Relaxed structures: Tb on CdS(000-1)

The contact is strained to fit the semiconductor's face, in one or more orientations, and the learned potential PET-MAD chose the terminations. DFT then relaxed each cell, with the semiconductor's middle held.

A periodic cell with two interfaces (Cd21S27Tb19), relaxed in r2SCAN:
67
Lattice="6.2555 3.6116 0 -6.2555 3.6116 0 -2.1126 -1.2323 39.025" pbc="T T T"
Cd -2.085 1.204 1.277
Cd 2.085 1.204 1.277
Cd 0 4.816 1.277
S 0 0 2.111
S -2.085 3.612 2.111
S 2.085 3.612 2.111
Cd 0 0 4.666
Cd -2.085 3.612 4.666
Cd 2.085 3.612 4.666
S -2.085 1.204 5.5
S 2.085 1.204 5.5
S 0 4.816 5.5
Cd 2.071 1.215 8.011
Cd -0.002 4.812 8.036
Cd -2.099 1.202 8.144
S -6.23 3.593 8.878
S 2.044 3.592 8.903
S -2.101 3.653 8.876
Cd 1.367 2.957 11.338
Cd -5.384 3.396 11.314
Cd -2.279 4.536 11.3
S -2.081 1.179 12.02
Tb -0.977 2.967 13.676
Tb 2.11 4.948 13.706
Tb -1.101 6.566 13.738
Tb -4.152 4.75 13.9
S -0.063 1.183 15.437
S 3.088 3.083 15.418
S 0.01 4.773 15.415
Tb -2.132 4.785 17.095
Tb -2.125 1.2 17.225
Tb -5.209 2.99 17.174
Tb 1.022 2.955 17.202
Tb -7.246 2.98 20.048
Tb -1.07 3.05 20.094
Tb 2.08 4.732 20.112
Tb -4.146 4.784 20.065
Tb -2.099 1.189 22.821
Tb -5.071 2.905 22.98
Tb 0.883 2.903 22.979
Tb -2.102 4.972 22.963
S 2.068 1.194 24.823
S -0.023 4.806 24.84
Tb -6.227 3.592 26.299
Tb 2.029 3.568 26.302
Tb -2.112 3.653 26.297
S -4.156 2.381 27.592
S -0.059 2.385 27.596
S 4.153 2.437 27.591
Cd -4.189 2.387 30.152
Cd -0.028 2.388 30.156
Cd 4.148 2.396 30.152
S -0.019 -0.019 30.968
S -2.11 3.6 30.968
S 2.059 3.593 30.968
Cd -6.283 3.583 33.525
Cd -2.113 3.583 33.525
Cd 2.058 3.583 33.525
S -4.198 2.379 34.359
S -0.027 2.379 34.359
S -2.113 5.991 34.359
Cd -4.198 2.379 36.913
Cd -0.027 2.379 36.913
Cd 4.143 2.379 36.913
S -0.027 -0.028 37.748
S -2.113 3.583 37.748
S 2.058 3.583 37.748
